Relaxed structures from a DFT study of these cases:
- the reaction Hf* + 4 F* → Hf vacancy + HfF4(g) at a top Hf atom (originally bonded to 6 F) on HfF4(100)
- the reaction Hf* + 4 F* + HCl(g) → Hf vacancy + HfF3Cl(g) + HF(g) at a top Hf atom (originally bonded to 6 F) on HfF4(100)
- the reaction HfCl* + 3 F* → Hf vacancy + HfF3Cl(g) at a top Hf atom (originally bonded to 6 F) on HfF4(100)
- the reaction Hf* + F* + HCl(g) → HfCl* + HF(g) at a top Hf atom (originally bonded to 6 F) on HfF4(100)
- the reaction Hf* + 4 F* + SiCl4(g) → Hf vacancy + HfF3Cl(g) + SiFCl3(g) at a top Hf atom (originally bonded to 6 F) on HfF4(100)
- the etch reaction HfF4(s) + HCl(g) → HfF3Cl(g) + HF(g) of bulk HfF4 (C2/c)
- a top Hf atom (originally bonded to 6 F) carrying 1 Cl (the surface has 1 F fewer) on HfF4(100)
- the reaction Hf* + F* + SiCl4(g) → HfCl* + SiFCl3(g) at a top Hf atom (originally bonded to 6 F) on HfF4(100)

They can include metastable forms and reference structures, such as a clean host or a free molecule. Learned potentials proposed many of the starting structures, and made any amorphous part.

A slab (124 F and 31 Hf atoms), relaxed in r2SCAN+rVV10 with the first 54 atoms held:
155
Lattice="12.5099 0 0 -3.1301 12.1119 0 0 0 32.5" pbc="T T F"
F 6.862 3.337 6
F -0.847 4.198 6.009
F -0.958 9.393 6
F 3.844 10.254 6.009
F 12.185 1.041 6.611
F 3.534 3.062 6.595
F 4.365 7.097 6.611
F 8.224 9.118 6.595
F 9.27 5.714 6.898
F 1.45 11.769 6.898
F 7.005 0.626 7.086
F -0.815 6.682 7.086
F 9.272 3.13 7.294
F 1.452 9.186 7.294
Hf 7.364 2.529 7.61
Hf 10.753 4.718 7.566
Hf -0.456 8.585 7.61
Hf 2.933 10.774 7.566
F 1.586 2.205 8.095
F 6.276 8.261 8.095
F 4.196 5.037 8.199
F 8.885 11.093 8.199
F 5.468 2.561 8.308
F 10.158 8.617 8.308
F 11.482 2.902 8.389
F 3.661 8.958 8.389
Hf -0.117 1.059 8.47
Hf 3.429 3.119 8.461
Hf 4.573 7.115 8.47
Hf 8.118 9.175 8.461
F 7.421 4.031 8.985
F -0.319 5.206 9.028
F -0.399 10.087 8.985
F 4.371 11.262 9.028
F 1.973 4.347 9.243
F 6.662 10.404 9.243
F 10.512 0.708 9.254
F 3.602 1.217 9.28
F 8.157 1.512 9.276
F 6.129 6.044 9.302
F 2.691 6.764 9.254
F 8.292 7.274 9.28
F 0.337 7.568 9.277
F -1.691 12.1 9.302
F 9.638 5.04 9.384
F 1.818 11.096 9.384
F 0.243 1.979 10.409
F 4.248 3.604 10.396
Hf 7.881 5.522 10.368
Hf 1.084 5.927 10.354
F 4.932 8.034 10.41
F 8.938 9.661 10.396
Hf 0.06 11.578 10.368
Hf 5.774 11.983 10.354
F -0.707 6.414 11.335
F 7.181 0.293 11.43
F 8.696 3.925 11.443
F 6.293 4.596 11.447
F 2.788 5.395 11.413
F 0.843 9.917 11.385
F 5.29 10.239 11.432
F -1.53 10.676 11.438
F 7.445 11.433 11.419
F 4.642 0.406 11.526
F 2.286 0.953 11.477
F 9.491 1.529 11.477
F 0.606 4.214 11.478
F 9.34 6.441 11.51
F 6.967 6.964 11.539
F 1.591 7.514 11.579
F -0.027 0.393 12.305
Hf 0.922 2.251 12.33
Hf 4.384 4.435 12.314
Hf 5.591 8.345 12.341
Hf 9.058 10.483 12.333
F 2.783 3.098 12.374
F 4.696 6.446 12.356
F 7.476 9.109 12.377
F 5.167 2.603 12.728
F 3.588 8.594 12.726
F 9.887 8.623 12.749
F 11.447 2.59 12.773
F 2.569 10.81 12.925
F 7.561 2.073 13.003
Hf 5.961 0.733 13.134
Hf 9.43 2.842 13.102
F 10.33 4.766 13.145
Hf 10.689 6.761 13.059
Hf 1.606 8.984 13.109
F -0.256 8.14 13.171
F -0.051 5.729 13.647
F 0.222 10.402 13.788
F 1.644 1.128 13.938
F 8.038 4.217 13.904
F 5.527 9.729 13.898
F 7.818 10.947 13.949
F 9.666 0.933 13.959
F 0.981 3.506 14.029
F 5.638 4.836 14.02
F 3.159 4.917 14.011
F 8.714 6.668 13.973
F -2.212 10.833 13.958
F 4.164 0.52 14.109
F 6.262 7.296 14.087
F 4.338 11.881 14.116
F 1.95 7.103 14.155
F 6.141 1.756 14.978
F 9.977 3.148 15.045
Hf 1.372 5.279 14.995
Hf 7.238 5.702 15.006
F -1.575 7.143 15.042
F 2.206 9.44 14.995
Hf 6.097 11.324 15.139
Hf -0.668 11.705 15.106
F -0.327 4.439 15.928
F -1.067 9.722 15.888
F 6.971 9.604 15.968
F 2.812 1.378 16.123
F 8.971 5.318 16.112
F 8.385 0.875 16.206
F 6.702 4.145 16.231
F 0.689 6.687 16.307
F 4.568 10.523 16.277
F 0.874 11.228 16.336
F 2.305 4.188 16.416
F -2.276 11.947 16.36
F 7.548 11.997 16.371
F 7.005 6.987 16.573
F 9.492 8.305 16.74
Hf 6.857 2.073 16.945
F 11.323 2.225 16.961
Hf 10.435 4.065 16.977
Hf -0.944 7.986 16.955
F 6.105 0.18 17.074
F 4.848 2.724 17.081
F 3.407 8.376 17.096
Hf 2.61 10.103 17.058
F 8.669 3.066 17.33
F 0.85 8.929 17.339
F -1.551 6.065 17.433
Hf 7.654 8.67 17.735
Hf 12.046 0.467 17.95
Hf 2.963 2.557 17.859
F 0.997 2.09 17.974
F 8.526 10.451 18.102
F 6.002 9.16 18.498
F -1.319 8.427 18.73
F 6.731 2.106 18.811
F 10.722 3.933 18.822
F 3.51 1.121 18.92
F 2.619 10.36 18.905
F 3.04 4.017 19.043
F 10.573 0.756 19.081
F 8.24 7.466 19.058
F -2.352 12.049 19.266
